Relaxed structures: R-3 ZnPdF6(01-12) on I-42d CuInSe2(101)

3 cells of ZnPdF6(01-12) on 2 of CuInSe2(101), with [2-201] along [11-1]; the film is strained by −1.2% and −2.7% in the plane and +0.9% along its normal. The learned potential PET-MAD placed the film on the substrate, for up to three pairs of terminations. DFT then relaxed up to 6 Å on each side of the interface, with the rest of the substrate held and the rest of the film rigid, and the same atoms of each slab alone.

The interface (20 Cu, 108 F, 20 In, 18 Pd, 40 Se and 18 Zn atoms), relaxed in r2SCAN+rVV10:
224
Lattice="-2.893 6.4874 0 -8.6791 -6.4874 0 0 0 61.44" pbc="T T F"
Se -7.294 -0.687 6.838
Se -1.508 -0.687 6.838
Se -9.864 -3.128 8.006
Se -6.971 3.359 8.006
In -8.242 1.174 8.214
In -2.456 1.174 8.214
In -5.763 -1.331 8.78
In -2.87 5.156 8.78
Se -10.252 0.78 9.741
Se -4.465 0.78 9.741
Cu -8.823 -3.772 10.063
Cu -5.93 2.715 10.063
Se -7.387 -1.92 10.775
Se -4.494 4.567 10.775
Cu -8.661 0.029 11.404
Cu -2.875 0.029 11.404
Se -7.245 1.921 11.932
Se -1.458 1.921 11.932
In -5.786 -2.544 12.727
In -2.893 3.944 12.727
Se -9.951 -0.599 13.374
Se -4.165 -0.599 13.374
In -8.679 -5.142 14.021
In -5.786 1.345 14.021
Se -7.233 -3.12 14.825
Se -4.34 3.367 14.825
Cu -8.679 -1.253 15.316
Cu -2.893 -1.253 15.316
Se -7.407 0.691 15.963
Se -1.621 0.691 15.963
Cu -5.786 -3.852 16.611
Cu -2.893 2.635 16.611
Se -10.126 -1.986 17.102
Se -4.34 -1.986 17.102
In -8.679 -6.451 17.905
In -5.786 0.037 17.905
Se -7.058 -4.506 18.553
Se -4.165 1.981 18.553
In -8.679 -2.562 19.2
In -5.786 3.925 19.2
Se -7.233 -0.54 20.004
Se -1.446 -0.54 20.004
Cu -8.679 1.327 20.495
Cu -2.893 1.327 20.495
Se -4.514 -3.216 21.142
Se -1.621 3.271 21.142
Cu -5.786 -1.272 21.79
Cu -2.893 5.216 21.79
Se -10.126 0.595 22.28
Se -4.34 0.595 22.28
In -8.679 -3.87 23.084
In -5.786 2.617 23.084
Se -7.058 -1.926 23.732
Se -4.165 4.561 23.732
In -8.679 0.018 24.379
In -2.893 0.018 24.379
Se -7.233 2.041 25.183
Se -1.446 2.041 25.183
Cu -5.786 -2.58 25.674
Cu -2.893 3.907 25.674
Se -10.3 -0.636 26.321
Se -4.514 -0.636 26.321
Cu -8.698 -5.194 26.974
Cu -5.77 1.328 26.974
Se -7.246 -3.334 27.426
Se -4.306 3.172 27.486
In -8.684 -1.329 28.254
In -2.886 -1.302 28.271
Se -7.082 0.628 28.872
Se -1.263 0.652 28.921
In -5.847 -3.939 29.562
In -2.929 2.556 29.674
Se -4.504 -1.798 30.254
Se -10.118 -1.842 30.378
Cu -8.239 -6.143 30.517
Cu -6.044 0.008 30.958
Cu -5.753 3.508 31.413
Se -4.449 1.68 31.512
Se -6.991 -4.617 31.701
Cu -8.485 -2.815 31.777
F -7.358 0.064 32.407
F -9.771 -3.92 32.814
F -2.748 -1.681 32.867
F -7.769 -2.211 33.62
F -9.919 -0.465 33.715
F -5.099 -2.327 33.963
F -1.072 0.154 33.996
F -3.249 1.963 34.07
F -5.924 2.419 34.05
Pd -8.062 -0.284 34.33
Pd -1.388 1.978 34.634
Pd -3.268 -2.246 34.659
Zn -6.596 -3.363 34.768
Zn -2.717 5.381 34.847
Zn -4.766 1.038 34.859
F -8.324 1.641 34.875
F -6.236 -0.188 34.96
F -8.162 -4.506 35.083
F -10.28 -2.67 35.197
F -3.513 -0.428 35.211
F -4.295 4.265 35.225
F -8.651 -0.64 36.248
F -3.842 -2.844 36.432
F -6.571 -2.519 36.533
F -1.83 1.422 36.463
F -11.33 -0.312 36.603
F -4.608 1.856 36.599
F -6.832 -4.938 37.654
F -8.896 -3.148 37.688
F -2.151 -0.995 37.711
F -4.928 -0.605 37.668
F -6.968 1.162 37.682
F -2.988 3.716 37.686
Zn -8.536 0.043 38.148
Pd -7.081 -3.145 38.291
Zn -3.716 -2.064 38.281
Pd -5.157 1.185 38.308
Zn -1.776 2.26 38.275
Pd -3.225 5.51 38.308
F -5.262 -3.141 38.87
F -7.31 -1.342 38.887
F -10.084 -0.979 38.87
F -0.559 0.82 38.887
F -3.334 1.184 38.87
F -5.381 2.983 38.887
F -7.604 -3.739 40.039
F -5.675 0.586 40.039
F -3.746 4.911 40.039
F -3.605 -1.284 40.15
F -8.427 0.879 40.15
F -1.676 3.041 40.15
F -5.947 -1.881 41.315
F -8.72 -1.517 41.299
F -10.769 0.281 41.315
F -1.97 0.645 41.299
F -4.018 2.444 41.315
F -6.792 2.808 41.299
Zn -7.5 -2.958 41.904
Pd -4.125 -1.877 41.902
Pd -8.947 0.285 41.902
Zn -5.572 1.367 41.904
Pd -2.196 2.447 41.902
Zn -3.643 5.692 41.904
F -6.278 -4.4 42.503
F -9.053 -4.036 42.486
F -4.35 -0.075 42.503
F -7.124 0.289 42.486
F -2.421 4.25 42.503
F -5.196 4.613 42.486
F -4.644 -2.471 43.655
F -9.465 -0.309 43.655
F -2.715 1.853 43.655
F -7.396 -2.179 43.766
F -0.645 -0.016 43.766
F -5.467 2.146 43.766
F -7.689 -4.574 44.915
F -9.738 -2.776 44.931
F -2.987 -0.614 44.931
F -5.76 -0.25 44.915
F -7.809 1.549 44.931
F -3.832 4.075 44.915
Pd -7.916 -2.772 45.518
Zn -4.54 -1.69 45.52
Pd -1.165 -0.61 45.518
Zn -9.362 0.472 45.52
Pd -5.987 1.552 45.518
Zn -2.612 2.634 45.52
F -6.093 -2.769 46.101
F -8.14 -0.97 46.119
F -10.915 -0.606 46.101
F -1.39 1.193 46.119
F -4.164 1.556 46.101
F -6.212 3.355 46.119
F -8.434 -3.366 47.271
F -1.684 -1.204 47.271
F -6.505 0.959 47.271
F -4.436 -0.911 47.382
F -9.257 1.251 47.382
F -2.507 3.414 47.382
F -8.706 -5.833 48.547
F -4.729 -3.307 48.531
F -6.778 -1.508 48.547
F -9.551 -1.145 48.531
F -2.8 1.018 48.531
F -4.849 2.816 48.547
Pd -4.959 -1.507 49.123
Pd -9.78 0.655 49.123
Pd -3.03 2.817 49.123
Zn -8.329 -2.57 49.179
Zn -1.578 -0.407 49.179
Zn -6.4 1.755 49.179
F -9.891 -3.659 49.73
F -3.14 -1.497 49.73
F -7.962 0.665 49.73
F -7.123 -4.037 49.755
F -5.194 0.287 49.755
F -3.265 4.612 49.755
F -5.516 -2.16 50.841
F -10.337 0.003 50.841
F -3.587 2.165 50.841
F -8.233 -1.804 51.049
F -1.483 0.359 51.049
F -6.305 2.521 51.049
F -8.508 -4.196 52.274
F -3.87 -0.256 52.262
F -6.58 0.129 52.274
F -8.692 1.907 52.262
F -1.942 4.069 52.262
F -4.651 4.454 52.274
Zn -5.424 -1.404 52.644
Zn -10.245 0.758 52.644
Zn -3.495 2.921 52.644
Pd -8.788 -2.386 52.85
Pd -2.038 -0.223 52.85
Pd -6.859 1.939 52.85
F -4.25 -2.74 53.442
F -9.072 -0.578 53.442
F -2.321 1.585 53.442
F -6.958 -2.322 53.452
F -5.029 2.003 53.452
F -3.1 6.328 53.452
F -9.305 -2.965 54.54
F -2.555 -0.802 54.54
F -7.377 1.36 54.54

The strained slab of R-3 ZnPdF6(01-12) alone (108 F, 18 Pd and 18 Zn atoms), relaxed in r2SCAN+rVV10:
144
Lattice="-2.893 6.4874 0 -8.6791 -6.4874 0 0 0 35.84" pbc="T T F"
F -9.475 -3.822 7.098
F -2.724 -1.66 7.098
F -7.546 0.502 7.099
F -5.078 -2.295 8.181
F -7.799 -1.882 8.213
F -9.9 -0.132 8.18
F -1.048 0.281 8.213
F -3.15 2.03 8.181
F -5.869 2.443 8.213
Pd -3.25 -2.23 8.789
Pd -8.072 -0.068 8.79
Pd -1.322 2.095 8.789
Zn -6.61 -3.213 8.995
Zn -4.681 1.111 8.995
Zn -2.753 5.436 8.995
F -10.269 -2.575 9.35
F -3.519 -0.413 9.35
F -8.341 1.749 9.35
F -8.168 -4.356 9.367
F -6.239 -0.031 9.367
F -4.31 4.293 9.368
F -3.804 -2.802 10.588
F -8.627 -0.64 10.588
F -1.876 1.524 10.588
F -6.525 -2.458 10.796
F -11.346 -0.296 10.796
F -4.596 1.867 10.796
F -6.839 -4.903 11.885
F -8.889 -3.12 11.91
F -2.138 -0.958 11.91
F -4.91 -0.578 11.885
F -6.96 1.205 11.91
F -2.981 3.747 11.885
Pd -7.073 -3.111 12.512
Zn -3.702 -2.049 12.45
Zn -8.524 0.113 12.45
Pd -5.144 1.214 12.512
Zn -1.773 2.276 12.45
Pd -3.215 5.538 12.512
F -5.253 -3.113 13.08
F -7.3 -1.314 13.097
F -10.074 -0.95 13.08
F -0.549 0.849 13.097
F -3.324 1.212 13.08
F -5.371 3.011 13.097
F -7.594 -3.71 14.249
F -5.665 0.615 14.249
F -3.736 4.939 14.249
F -3.595 -1.255 14.36
F -8.417 0.907 14.36
F -1.667 3.07 14.36
F -5.937 -1.852 15.525
F -8.71 -1.489 15.509
F -10.759 0.31 15.525
F -1.96 0.674 15.509
F -4.009 2.472 15.525
F -6.782 2.836 15.509
Zn -7.491 -2.929 16.114
Pd -4.115 -1.849 16.112
Pd -8.937 0.314 16.112
Zn -5.562 1.395 16.114
Pd -2.187 2.476 16.112
Zn -3.633 5.72 16.114
F -6.269 -4.371 16.713
F -9.043 -4.008 16.695
F -4.34 -0.046 16.713
F -7.114 0.317 16.695
F -2.411 4.279 16.713
F -5.186 4.642 16.695
F -4.634 -2.443 17.865
F -9.456 -0.28 17.865
F -2.705 1.882 17.865
F -7.386 -2.15 17.976
F -0.635 0.012 17.976
F -5.457 2.175 17.976
F -7.679 -4.546 19.125
F -9.728 -2.748 19.141
F -2.977 -0.585 19.141
F -5.75 -0.221 19.125
F -7.799 1.577 19.141
F -3.822 4.104 19.125
Pd -7.906 -2.744 19.728
Zn -4.531 -1.662 19.73
Pd -1.155 -0.581 19.728
Zn -9.352 0.501 19.73
Pd -5.977 1.581 19.728
Zn -2.602 2.663 19.73
F -6.083 -2.74 20.311
F -8.13 -0.941 20.329
F -10.905 -0.578 20.311
F -1.38 1.221 20.329
F -4.154 1.585 20.311
F -6.202 3.384 20.329
F -8.424 -3.338 21.481
F -1.674 -1.175 21.481
F -6.496 0.987 21.481
F -4.426 -0.883 21.592
F -9.248 1.28 21.592
F -2.497 3.442 21.592
F -4.719 -3.279 22.741
F -9.541 -1.116 22.741
F -2.791 1.046 22.741
F -8.697 -5.805 22.757
F -6.768 -1.48 22.757
F -4.839 2.845 22.757
Pd -4.949 -1.479 23.333
Pd -9.771 0.683 23.333
Pd -3.02 2.846 23.333
Zn -8.319 -2.541 23.389
Zn -1.568 -0.379 23.389
Zn -6.39 1.784 23.389
F -9.881 -3.631 23.94
F -3.13 -1.469 23.94
F -7.952 0.694 23.94
F -7.113 -4.009 23.965
F -5.184 0.316 23.965
F -3.255 4.641 23.965
F -5.506 -2.131 25.051
F -10.328 0.031 25.051
F -3.577 2.193 25.051
F -8.223 -1.775 25.259
F -1.473 0.387 25.259
F -6.295 2.55 25.259
F -8.499 -4.168 26.484
F -3.86 -0.227 26.472
F -6.57 0.157 26.484
F -8.682 1.935 26.472
F -1.932 4.098 26.472
F -4.641 4.482 26.484
Zn -5.414 -1.376 26.854
Zn -10.236 0.787 26.854
Zn -3.485 2.949 26.854
Pd -8.778 -2.357 27.06
Pd -2.028 -0.195 27.06
Pd -6.85 1.968 27.06
F -4.24 -2.712 27.652
F -6.948 -2.293 27.662
F -9.062 -0.549 27.652
F -0.198 -0.131 27.662
F -2.312 1.613 27.652
F -5.019 2.031 27.662
F -9.295 -2.936 28.75
F -2.545 -0.774 28.75
F -7.367 1.389 28.75

The interface (20 Cu, 108 F, 20 In, 18 Pd, 40 Se and 18 Zn atoms), relaxed in r2SCAN+rVV10:
224
Lattice="-2.893 6.4874 0 -8.6791 -6.4874 0 0 0 61.44" pbc="T T F"
Se -7.071 -4.429 6.828
Se -4.178 2.059 6.828
Cu -8.678 -5.808 7.601
Cu -5.785 0.68 7.601
Cu -8.384 -3.112 8.196
Cu -5.491 3.376 8.196
Se -7.375 -0.758 8.375
Se -1.589 -0.758 8.375
In -8.797 1.386 9.02
In -3.01 1.387 9.02
Se -10.034 -3.203 9.834
Se -7.141 3.284 9.834
In -5.808 -1.179 10.423
In -2.915 5.309 10.423
Se -10.117 0.802 11.225
Se -4.331 0.802 11.225
Cu -8.679 -3.834 11.717
Cu -5.786 2.654 11.717
Se -7.407 -1.889 12.365
Se -4.514 4.598 12.365
Cu -8.679 0.055 13.012
Cu -2.893 0.055 13.012
Se -7.233 1.921 13.503
Se -1.446 1.921 13.503
In -5.786 -2.544 14.307
In -2.893 3.944 14.307
Se -9.951 -0.599 14.954
Se -4.165 -0.599 14.954
In -8.679 -5.142 15.602
In -5.786 1.345 15.602
Se -7.233 -3.12 16.405
Se -4.34 3.367 16.405
Cu -8.679 -1.253 16.896
Cu -2.893 -1.253 16.896
Se -7.407 0.691 17.544
Se -1.621 0.691 17.544
Cu -5.786 -3.852 18.191
Cu -2.893 2.635 18.191
Se -10.126 -1.986 18.682
Se -4.34 -1.986 18.682
In -8.679 -6.451 19.486
In -5.786 0.037 19.486
Se -7.058 -4.506 20.133
Se -4.165 1.981 20.133
In -8.679 -2.562 20.78
In -5.786 3.925 20.78
Se -7.233 -0.54 21.584
Se -1.446 -0.54 21.584
Cu -8.679 1.327 22.075
Cu -2.893 1.327 22.075
Se -4.514 -3.216 22.723
Se -1.621 3.271 22.723
Cu -5.786 -1.272 23.37
Cu -2.893 5.216 23.37
Se -10.126 0.595 23.861
Se -4.34 0.595 23.861
In -8.679 -3.87 24.665
In -5.786 2.617 24.665
Se -7.058 -1.926 25.312
Se -4.165 4.561 25.312
In -8.679 0.018 25.959
In -2.893 0.018 25.959
Se -1.428 2.042 26.742
Se -7.218 2.03 26.774
Cu -5.766 -2.575 27.264
Cu -2.896 3.893 27.275
Se -10.28 -0.66 27.889
Se -4.503 -0.625 27.858
Cu -8.633 -5.163 28.527
Cu -5.889 1.233 28.687
Se -7.218 -3.293 29.006
Se -4.302 3.035 28.988
In -2.741 -1.355 29.754
In -8.718 -1.315 29.954
Se -1.121 0.523 30.404
Se -7.126 0.636 30.651
In -5.545 -3.648 31.044
In -2.793 2.366 31.142
Se -4.398 -1.48 31.626
Se -9.959 -2.266 31.941
F -4.511 1.662 32.004
F -6.811 -3.49 32.757
F -3.489 5.87 32.974
F -2.6 1.991 33.684
F -4.813 3.662 33.83
F -6.829 -0.878 33.878
F -9.575 -0.187 33.96
F -8.683 -4.911 34.143
F -4.632 -2.687 34.148
Pd -4.505 1.788 34.285
Pd -6.495 -2.661 34.611
Pd -11.398 -0.258 34.659
F -4.263 -0.1 34.666
Zn -9.966 -3.583 34.834
Zn -3.057 -1.588 34.765
Zn -7.938 0.491 34.813
F -6.386 1.618 34.813
F -8.37 -2.516 35.124
F -2.524 4.369 35.136
F -6.196 -4.438 35.285
F -1.625 -0.311 35.307
F -4.007 2.22 36.331
F -6.011 -1.969 36.389
F -10.701 0.17 36.433
F -3.209 -2.317 36.573
F -8.019 -0.202 36.603
F -1.272 2.021 36.578
F -7.582 -3.829 37.703
F -9.64 -2.058 37.673
F -2.891 0.105 37.679
F -5.658 0.478 37.697
F -7.691 2.271 37.683
F -3.725 4.81 37.703
Zn -4.092 1.605 38.179
Pd -9.4 -3.846 38.308
Zn -6.015 -2.756 38.265
Pd -2.649 -1.685 38.304
Zn -10.845 -0.598 38.284
Pd -7.467 0.475 38.312
F -4.468 -1.685 38.876
F -7.242 -1.321 38.894
F -9.29 0.478 38.876
F -0.492 0.841 38.894
F -2.539 2.64 38.876
F -5.314 3.003 38.894
F -8.877 -3.25 40.046
F -2.127 -1.087 40.046
F -6.948 1.075 40.046
F -6.125 -3.542 40.156
F -10.947 -1.38 40.156
F -4.197 0.783 40.156
F -7.76 -5.471 41.306
F -5.832 -1.147 41.306
F -8.605 -0.783 41.322
F -1.854 1.38 41.322
F -3.903 3.178 41.306
F -6.676 3.542 41.322
Zn -8.98 -4.031 41.91
Pd -5.605 -2.949 41.908
Pd -10.427 -0.786 41.908
Zn -7.051 0.294 41.91
Pd -3.676 1.376 41.908
Zn -5.123 4.619 41.91
F -7.428 -2.952 42.492
F -10.202 -2.589 42.51
F -3.452 -0.427 42.51
F -5.499 1.373 42.492
F -8.273 1.736 42.51
F -3.57 5.697 42.492
F -5.087 -2.355 43.661
F -9.908 -0.192 43.661
F -3.158 1.97 43.661
F -9.085 -4.81 43.772
F -7.156 -0.485 43.772
F -5.228 3.84 43.772
F -6.743 -4.213 44.938
F -8.791 -2.414 44.922
F -2.041 -0.252 44.922
F -4.814 0.112 44.938
F -6.863 1.911 44.922
F -2.886 4.437 44.938
Pd -8.565 -4.216 45.524
Zn -5.19 -3.136 45.526
Zn -10.011 -0.973 45.526
Pd -6.636 0.109 45.524
Zn -3.261 1.189 45.526
Pd -4.708 4.434 45.524
F -8.34 -6.019 46.125
F -3.637 -2.057 46.108
F -6.412 -1.694 46.125
F -8.459 0.105 46.108
F -1.708 2.268 46.108
F -4.483 2.631 46.125
F -8.046 -3.622 47.277
F -6.118 0.703 47.277
F -4.189 5.028 47.277
F -5.295 -3.915 47.388
F -10.116 -1.752 47.388
F -3.366 0.41 47.388
F -5.001 -1.519 48.537
F -9.823 0.643 48.537
F -3.072 2.806 48.537
F -7.774 -1.155 48.553
F -1.024 1.007 48.553
F -5.846 3.17 48.553
Pd -4.771 -3.319 49.129
Pd -9.593 -1.156 49.129
Pd -2.843 1.006 49.129
Zn -8.152 -4.419 49.185
Zn -6.223 -0.094 49.185
Zn -4.295 4.231 49.185
F -6.59 -3.329 49.736
F -4.661 0.996 49.736
F -2.733 5.321 49.736
F -9.358 -2.951 49.761
F -2.607 -0.789 49.761
F -7.429 1.374 49.761
F -4.215 -2.666 50.847
F -9.036 -0.504 50.847
F -2.286 1.659 50.847
F -8.247 -5.185 51.056
F -6.319 -0.86 51.056
F -4.39 3.465 51.056
F -7.972 -2.792 52.281
F -1.222 -0.63 52.281
F -3.931 -0.246 52.268
F -6.043 1.532 52.281
F -8.753 1.917 52.268
F -2.002 4.079 52.268
Zn -9.128 -1.259 52.65
Zn -2.378 0.903 52.65
Zn -7.199 3.066 52.65
Pd -7.693 -4.603 52.856
Pd -5.764 -0.278 52.856
Pd -3.835 4.047 52.856
F -5.48 -2.086 53.449
F -10.302 0.077 53.449
F -3.551 2.239 53.449
F -7.594 -0.342 53.458
F -0.844 1.821 53.458
F -5.665 3.983 53.458
F -7.175 -4.024 54.547
F -5.247 0.301 54.547
F -3.318 4.626 54.547
